Monoclinic CaH4O2BrCl from first principles

This crystal was modelled from MgH4O2Br2 (C2/m; itself a constructed crystal) by replacing 50% of the Br by Cl in an ordered pattern, then replacing Mg by Ca.

The geometry is from PBEsol (our DFT code, 420 eV cutoff) under symmetry constraints. Values from the hybrid HSE06 (our DFT code) and the hybrid SOGGA11-X (VASP) follow a separate relaxation.

Computing times, on virtual CPUs of a shared AMD EPYC server
Method | k-points | One run
PBEsol (our DFT code) | 5×5×8 | 45 s on 1 CPU
HSE06 (our DFT code) | 3×3×4 | 45 s on 1 CPU
SOGGA11-X (VASP) | 3×3×4 | not given
One run is the wall time to compute the 9-atom cell from scratch, at fixed geometry with those k-points, plus any analysis of its bands, orbitals and charges, which differs between methods. Semilocal runs correct the energies, forces and stresses of HSE06 (our DFT code) and SOGGA11-X (VASP) for a coarse k-mesh, and a single run's time leaves them out.

The formation energy's elemental references include the Br2 molecule. SOGGA11-X is a global hybrid GGA of the Minnesota family, with many parameters that were fitted to molecules. SOGGA11-X typically makes a semiconductor's gap 1.6 eV too wide. The HSE06 k-mesh is coarse, which can put its gap about 0.05 eV off.

Band gap (eV): PBEsol gives 4.91, HSE06 gives 6.11, SOGGA11-X gives 7.68
Formation energy (eV/atom): PBEsol gives −1.527, HSE06 gives −1.538
Volume per atom (Å³): PBEsol gives 17.48, HSE06 gives 18.41, SOGGA11-X gives 18.06
Mean static permittivity: PBEsol gives 4.6
Harmonic-mean electron mass (m_e): PBEsol gives 0.455, HSE06 gives 0.466
Harmonic-mean hole mass (m_e): PBEsol gives 1.71

In PBEsol the gap is indirect; the valence edge is mainly Br p; the conduction edge is mainly Ca s and H s. PBEsol in the program VASP has no result, as its relaxation didn't settle in 14 steps. PBEsol in the program Quantum ESPRESSO has no result, as its relaxation didn't settle in 14 steps.

At 0 K, PBEsol finds almost no stiffness against one strain. The machine-learned potential MACE-MPA-0 relaxes the crystal into a higher symmetry, or very nearly so.

The crystal is monoclinic (Cm). Its primitive cell in POSCAR format:
CaH4O2BrCl
1.0
4.6862 -4.451 -0.3619
4.6862 4.451 -0.3619
-1.4341 0 3.8814
H O Ca Cl Br
4 2 1 1 1
Direct
0.7615 0.4148 0.0933
0.2267 0.5825 0.8982
0.5825 0.2267 0.8982
0.4148 0.7615 0.0933
0.7411 0.2548 0.9968
0.2548 0.7411 0.9968
0.0146 0.0146 0.0157
0.2267 0.2267 0.7163
0.7774 0.7774 0.2915